Relaxed structures from a DFT study of SiH2 adsorbed on Si-terminated C49-TiSi2(021) (axes a < c < b)

They can include metastable forms and reference structures, such as a clean host or a free molecule. Learned potentials proposed many of the starting structures, and made any amorphous part.

A slab (H2Si61Ti30), relaxed in rev-vdW-DF2 with the first 50 atoms held:
93
Lattice="11.7086 0 0 -1.6479 11.592 0 0 0 25" pbc="T T F"
Si 1.822 2.099 6
Si 10.859 4.418 6
Si 8.188 6.736 6
Si 5.517 9.055 6
Si 2.845 11.373 6
Si 8.806 2.053 6.371
Si 6.135 4.371 6.371
Si 3.464 6.689 6.371
Si 0.793 9.008 6.371
Si 9.83 11.326 6.371
Ti 7.108 0.096 7.026
Ti 4.437 2.414 7.026
Ti 1.766 4.732 7.026
Ti -0.906 7.051 7.026
Ti 8.132 9.369 7.026
Ti 11.299 2.226 7.299
Ti 8.627 4.544 7.299
Ti 5.956 6.863 7.299
Ti 3.285 9.181 7.299
Ti 0.614 11.499 7.299
Si 9.6 0.269 7.954
Si 6.929 2.587 7.954
Si 4.258 4.906 7.954
Si 1.586 7.224 7.954
Si -1.085 9.543 7.954
Si 4.876 0.222 8.325
Si 2.205 2.541 8.325
Si -0.466 4.859 8.325
Si 8.571 7.177 8.325
Si 5.9 9.496 8.325
Si 0.732 0.844 9.162
Si 9.77 3.162 9.162
Si 7.098 5.481 9.162
Si 4.427 7.799 9.162
Si 1.756 10.117 9.162
Si 7.717 0.797 9.533
Si 5.045 3.115 9.533
Si 2.374 5.434 9.533
Si -0.297 7.752 9.533
Si 8.74 10.07 9.533
Ti 3.347 1.158 10.188
Ti 0.676 3.477 10.188
Ti 9.713 5.795 10.188
Ti 7.042 8.114 10.188
Ti 4.371 10.432 10.188
Ti 10.209 0.97 10.46
Ti 7.538 3.289 10.46
Ti 4.866 5.607 10.46
Ti 2.195 7.926 10.46
Ti -0.476 10.244 10.46
Si 5.835 1.334 11.111
Si 3.17 3.652 11.13
Si 0.527 5.969 11.111
Si 9.532 8.292 11.146
Si 6.871 10.615 11.122
Si 1.153 1.334 11.516
Si 10.188 3.653 11.518
Si 7.495 5.949 11.525
Si 4.849 8.275 11.519
Si 2.183 10.604 11.517
Si 8.726 1.967 12.326
Si 3.384 6.581 12.323
Si 0.719 8.907 12.317
Si 9.739 11.242 12.318
Si 6.049 4.277 12.386
Si 3.924 1.815 12.787
Si 1.248 4.139 12.801
Si 10.354 6.43 12.755
Si 7.596 8.813 12.819
Si 4.949 11.095 12.756
Ti 11.245 2.182 13.344
Ti 3.248 9.122 13.343
Ti 0.574 11.45 13.333
Ti 8.585 4.512 13.378
Ti 5.895 6.834 13.415
Ti 6.463 1.993 13.536
Ti 3.761 4.343 13.577
Ti 1.129 6.684 13.604
Ti 10.208 9.063 13.583
Ti 7.473 11.345 13.604
Si 4.811 0.108 14.335
Si 2.114 2.434 14.343
Si 8.699 7.177 14.279
Si -0.52 4.756 14.367
Si 5.763 9.487 14.363
Si 3.538 6.734 14.641
Si 0.894 9.107 14.631
Si 9.91 11.446 14.63
Si 8.849 2.163 14.652
Si 6.121 4.194 14.758
H 6.036 7.006 15.33
Si 7.281 5.996 15.617
H 7.374 6.167 17.098

A slab (H2Si61Ti30), relaxed in rev-vdW-DF2 with the first 50 atoms held:
93
Lattice="11.7086 0 0 -1.6479 11.592 0 0 0 25" pbc="T T F"
Si 1.822 2.099 6
Si 10.859 4.418 6
Si 8.188 6.736 6
Si 5.517 9.055 6
Si 2.845 11.373 6
Si 8.806 2.053 6.371
Si 6.135 4.371 6.371
Si 3.464 6.689 6.371
Si 0.793 9.008 6.371
Si 9.83 11.326 6.371
Ti 7.108 0.096 7.026
Ti 4.437 2.414 7.026
Ti 1.766 4.732 7.026
Ti -0.906 7.051 7.026
Ti 8.132 9.369 7.026
Ti 11.299 2.226 7.299
Ti 8.627 4.544 7.299
Ti 5.956 6.863 7.299
Ti 3.285 9.181 7.299
Ti 0.614 11.499 7.299
Si 9.6 0.269 7.954
Si 6.929 2.587 7.954
Si 4.258 4.906 7.954
Si 1.586 7.224 7.954
Si -1.085 9.543 7.954
Si 4.876 0.222 8.325
Si 2.205 2.541 8.325
Si -0.466 4.859 8.325
Si 8.571 7.177 8.325
Si 5.9 9.496 8.325
Si 0.732 0.844 9.162
Si 9.77 3.162 9.162
Si 7.098 5.481 9.162
Si 4.427 7.799 9.162
Si 1.756 10.117 9.162
Si 7.717 0.797 9.533
Si 5.045 3.115 9.533
Si 2.374 5.434 9.533
Si -0.297 7.752 9.533
Si 8.74 10.07 9.533
Ti 3.347 1.158 10.188
Ti 0.676 3.477 10.188
Ti 9.713 5.795 10.188
Ti 7.042 8.114 10.188
Ti 4.371 10.432 10.188
Ti 10.209 0.97 10.46
Ti 7.538 3.289 10.46
Ti 4.866 5.607 10.46
Ti 2.195 7.926 10.46
Ti -0.476 10.244 10.46
Si 5.841 1.333 11.15
Si 3.171 3.666 11.125
Si 0.502 5.973 11.13
Si 9.537 8.293 11.13
Si 6.878 10.611 11.125
Si 1.142 1.333 11.507
Si 10.189 3.647 11.517
Si 7.519 5.964 11.517
Si 4.854 8.273 11.507
Si 2.162 10.586 11.505
Si 8.723 1.949 12.32
Si 6.045 4.274 12.321
Si 3.374 6.585 12.316
Si 9.739 11.222 12.315
Si 0.72 8.924 12.395
Si 3.896 1.856 12.804
Si 1.252 4.138 12.808
Si 10.294 6.464 12.789
Si 7.616 8.777 12.808
Si 4.984 11.074 12.804
Ti 11.253 2.167 13.339
Ti 8.587 4.497 13.339
Ti 5.904 6.81 13.34
Ti 3.264 9.114 13.301
Ti 0.55 11.47 13.3
Ti 6.487 2.078 13.594
Ti 3.782 4.373 13.61
Ti 1.112 6.675 13.583
Ti 10.148 8.996 13.584
Ti 7.492 11.315 13.61
Si 4.846 0.186 14.27
Si 2.097 2.459 14.364
Si -0.546 4.772 14.354
Si 8.496 7.086 14.354
Si 5.835 9.377 14.364
Si 8.897 2.147 14.635
Si 6.215 4.474 14.635
Si 3.516 6.797 14.633
Si 9.929 11.394 14.633
Si 0.793 9.006 14.773
Si 2.141 10.547 15.966
H 3.138 9.856 16.843
H 1.312 11.44 16.837

A slab (H2Si61Ti30), relaxed in rev-vdW-DF2 with the first 50 atoms held:
93
Lattice="11.7086 0 0 -1.6479 11.592 0 0 0 25" pbc="T T F"
Si 1.822 2.099 6
Si 10.859 4.418 6
Si 8.188 6.736 6
Si 5.517 9.055 6
Si 2.845 11.373 6
Si 8.806 2.053 6.371
Si 6.135 4.371 6.371
Si 3.464 6.689 6.371
Si 0.793 9.008 6.371
Si 9.83 11.326 6.371
Ti 7.108 0.096 7.026
Ti 4.437 2.414 7.026
Ti 1.766 4.732 7.026
Ti -0.906 7.051 7.026
Ti 8.132 9.369 7.026
Ti 11.299 2.226 7.299
Ti 8.627 4.544 7.299
Ti 5.956 6.863 7.299
Ti 3.285 9.181 7.299
Ti 0.614 11.499 7.299
Si 9.6 0.269 7.954
Si 6.929 2.587 7.954
Si 4.258 4.906 7.954
Si 1.586 7.224 7.954
Si -1.085 9.543 7.954
Si 4.876 0.222 8.325
Si 2.205 2.541 8.325
Si -0.466 4.859 8.325
Si 8.571 7.177 8.325
Si 5.9 9.496 8.325
Si 0.732 0.844 9.162
Si 9.77 3.162 9.162
Si 7.098 5.481 9.162
Si 4.427 7.799 9.162
Si 1.756 10.117 9.162
Si 7.717 0.797 9.533
Si 5.045 3.115 9.533
Si 2.374 5.434 9.533
Si -0.297 7.752 9.533
Si 8.74 10.07 9.533
Ti 3.347 1.158 10.188
Ti 0.676 3.477 10.188
Ti 9.713 5.795 10.188
Ti 7.042 8.114 10.188
Ti 4.371 10.432 10.188
Ti 10.209 0.97 10.46
Ti 7.538 3.289 10.46
Ti 4.866 5.607 10.46
Ti 2.195 7.926 10.46
Ti -0.476 10.244 10.46
Si 5.845 1.333 11.136
Si 3.171 3.654 11.131
Si 0.492 5.976 11.144
Si 9.558 8.282 11.11
Si 6.863 10.624 11.125
Si 1.148 1.323 11.514
Si 10.168 3.639 11.512
Si 7.493 5.921 11.494
Si 4.82 8.268 11.5
Si 2.17 10.592 11.518
Si 8.716 1.926 12.338
Si 6.035 4.244 12.327
Si 3.357 6.575 12.318
Si 0.701 8.903 12.337
Si 9.74 11.227 12.34
Si 7.628 8.755 12.657
Si 3.927 1.822 12.807
Si 1.253 4.146 12.806
Si 4.963 11.102 12.846
Si 10.279 6.485 12.873
Ti 11.235 2.198 13.323
Ti 5.885 6.805 13.299
Ti 8.581 4.479 13.375
Ti 3.245 9.126 13.37
Ti 0.57 11.446 13.358
Ti 6.462 2.041 13.611
Ti 3.791 4.366 13.607
Ti 1.11 6.687 13.619
Ti 10.162 9.037 13.586
Ti 7.529 11.247 13.626
Si 8.295 7.042 14.329
Si 5.857 9.306 14.302
Si 4.795 0.133 14.37
Si 2.133 2.458 14.365
Si -0.541 4.756 14.367
Si 6.21 4.464 14.647
Si 3.538 6.769 14.636
Si 8.876 2.118 14.653
Si 0.888 9.104 14.655
Si 9.982 11.559 14.678
H 10.033 9.035 15.446
Si 8.388 9.257 15.405
H 8.318 9.362 16.898

A slab (H2Si61Ti30), relaxed in rev-vdW-DF2 with the first 50 atoms held:
93
Lattice="11.7086 0 0 -1.6479 11.592 0 0 0 25" pbc="T T F"
Si 1.822 2.099 6
Si 10.859 4.418 6
Si 8.188 6.736 6
Si 5.517 9.055 6
Si 2.845 11.373 6
Si 8.806 2.053 6.371
Si 6.135 4.371 6.371
Si 3.464 6.689 6.371
Si 0.793 9.008 6.371
Si 9.83 11.326 6.371
Ti 7.108 0.096 7.026
Ti 4.437 2.414 7.026
Ti 1.766 4.732 7.026
Ti -0.906 7.051 7.026
Ti 8.132 9.369 7.026
Ti 11.299 2.226 7.299
Ti 8.627 4.544 7.299
Ti 5.956 6.863 7.299
Ti 3.285 9.181 7.299
Ti 0.614 11.499 7.299
Si 9.6 0.269 7.954
Si 6.929 2.587 7.954
Si 4.258 4.906 7.954
Si 1.586 7.224 7.954
Si -1.085 9.543 7.954
Si 4.876 0.222 8.325
Si 2.205 2.541 8.325
Si -0.466 4.859 8.325
Si 8.571 7.177 8.325
Si 5.9 9.496 8.325
Si 0.732 0.844 9.162
Si 9.77 3.162 9.162
Si 7.098 5.481 9.162
Si 4.427 7.799 9.162
Si 1.756 10.117 9.162
Si 7.717 0.797 9.533
Si 5.045 3.115 9.533
Si 2.374 5.434 9.533
Si -0.297 7.752 9.533
Si 8.74 10.07 9.533
Ti 3.347 1.158 10.188
Ti 0.676 3.477 10.188
Ti 9.713 5.795 10.188
Ti 7.042 8.114 10.188
Ti 4.371 10.432 10.188
Ti 10.209 0.97 10.46
Ti 7.538 3.289 10.46
Ti 4.866 5.607 10.46
Ti 2.195 7.926 10.46
Ti -0.476 10.244 10.46
Si 5.849 1.334 11.127
Si 3.185 3.648 11.123
Si 0.491 5.971 11.09
Si 9.537 8.296 11.13
Si 6.867 10.607 11.133
Si 1.144 1.32 11.516
Si 10.171 3.627 11.512
Si 7.51 5.956 11.524
Si 4.841 8.271 11.528
Si 2.18 10.61 11.509
Si 8.715 1.94 12.33
Si 6.041 4.264 12.329
Si 0.702 8.939 12.312
Si 9.741 11.219 12.327
Si 3.37 6.578 12.377
Si 3.951 1.81 12.78
Si 1.281 4.142 12.754
Si 10.283 6.466 12.824
Si 7.619 8.773 12.805
Si 4.959 11.1 12.799
Ti 3.23 9.149 13.342
Ti 0.573 11.442 13.337
Ti 11.266 2.182 13.365
Ti 8.575 4.492 13.374
Ti 5.906 6.804 13.375
Ti 1.081 6.712 13.453
Ti 6.463 2.043 13.606
Ti 3.795 4.337 13.597
Ti 10.161 8.994 13.606
Ti 7.49 11.318 13.605
Si 2.145 2.387 14.299
Si -0.49 4.741 14.325
Si 4.809 0.13 14.358
Si 8.488 7.086 14.37
Si 5.828 9.412 14.362
Si 8.876 2.128 14.65
Si 6.206 4.453 14.649
Si 0.888 9.079 14.633
Si 9.915 11.41 14.644
Si 3.488 6.917 14.742
Si 1.476 5.721 15.782
H 1.967 4.396 16.27
H 1.18 6.538 17.005

A slab (H2Si61Ti30), relaxed in rev-vdW-DF2 with the first 50 atoms held:
93
Lattice="11.7086 0 0 -1.6479 11.592 0 0 0 25" pbc="T T F"
Si 1.822 2.099 6
Si 10.859 4.418 6
Si 8.188 6.736 6
Si 5.517 9.055 6
Si 2.845 11.373 6
Si 8.806 2.053 6.371
Si 6.135 4.371 6.371
Si 3.464 6.689 6.371
Si 0.793 9.008 6.371
Si 9.83 11.326 6.371
Ti 7.108 0.096 7.026
Ti 4.437 2.414 7.026
Ti 1.766 4.732 7.026
Ti -0.906 7.051 7.026
Ti 8.132 9.369 7.026
Ti 11.299 2.226 7.299
Ti 8.627 4.544 7.299
Ti 5.956 6.863 7.299
Ti 3.285 9.181 7.299
Ti 0.614 11.499 7.299
Si 9.6 0.269 7.954
Si 6.929 2.587 7.954
Si 4.258 4.906 7.954
Si 1.586 7.224 7.954
Si -1.085 9.543 7.954
Si 4.876 0.222 8.325
Si 2.205 2.541 8.325
Si -0.466 4.859 8.325
Si 8.571 7.177 8.325
Si 5.9 9.496 8.325
Si 0.732 0.844 9.162
Si 9.77 3.162 9.162
Si 7.098 5.481 9.162
Si 4.427 7.799 9.162
Si 1.756 10.117 9.162
Si 7.717 0.797 9.533
Si 5.045 3.115 9.533
Si 2.374 5.434 9.533
Si -0.297 7.752 9.533
Si 8.74 10.07 9.533
Ti 3.347 1.158 10.188
Ti 0.676 3.477 10.188
Ti 9.713 5.795 10.188
Ti 7.042 8.114 10.188
Ti 4.371 10.432 10.188
Ti 10.209 0.97 10.46
Ti 7.538 3.289 10.46
Ti 4.866 5.607 10.46
Ti 2.195 7.926 10.46
Ti -0.476 10.244 10.46
Si 5.852 1.327 11.105
Si 3.169 3.665 11.132
Si 0.499 5.978 11.125
Si 9.536 8.292 11.132
Si 6.863 10.609 11.132
Si 1.136 1.31 11.513
Si 10.19 3.642 11.496
Si 7.502 5.953 11.519
Si 4.833 8.274 11.512
Si 2.168 10.579 11.515
Si 8.725 1.952 12.317
Si 3.377 6.563 12.336
Si 0.698 8.891 12.328
Si 9.726 11.214 12.324
Si 6.044 4.27 12.398
Si 3.931 1.831 12.716
Si 1.238 4.173 12.783
Si 10.297 6.476 12.801
Si 7.62 8.79 12.802
Si 4.943 11.088 12.832
Ti 11.22 2.18 13.328
Ti 8.629 4.492 13.32
Ti 5.903 6.844 13.34
Ti 3.242 9.102 13.359
Ti 0.575 11.44 13.355
Ti 6.463 2.018 13.524
Ti 1.121 6.679 13.613
Ti 10.158 9.01 13.607
Ti 7.467 11.332 13.608
Ti 3.78 4.3 13.652
Si 1.981 2.363 14.201
Si 4.734 0.162 14.321
Si -0.544 4.774 14.35
Si 8.501 7.104 14.361
Si 5.821 9.403 14.363
Si 8.849 2.166 14.643
Si 0.87 9.08 14.649
Si 9.884 11.417 14.644
Si 3.549 6.747 14.655
Si 6.448 4.618 14.768
H 3.675 3.322 15.35
Si 5.185 2.81 15.568
H 5.149 2.698 17.058
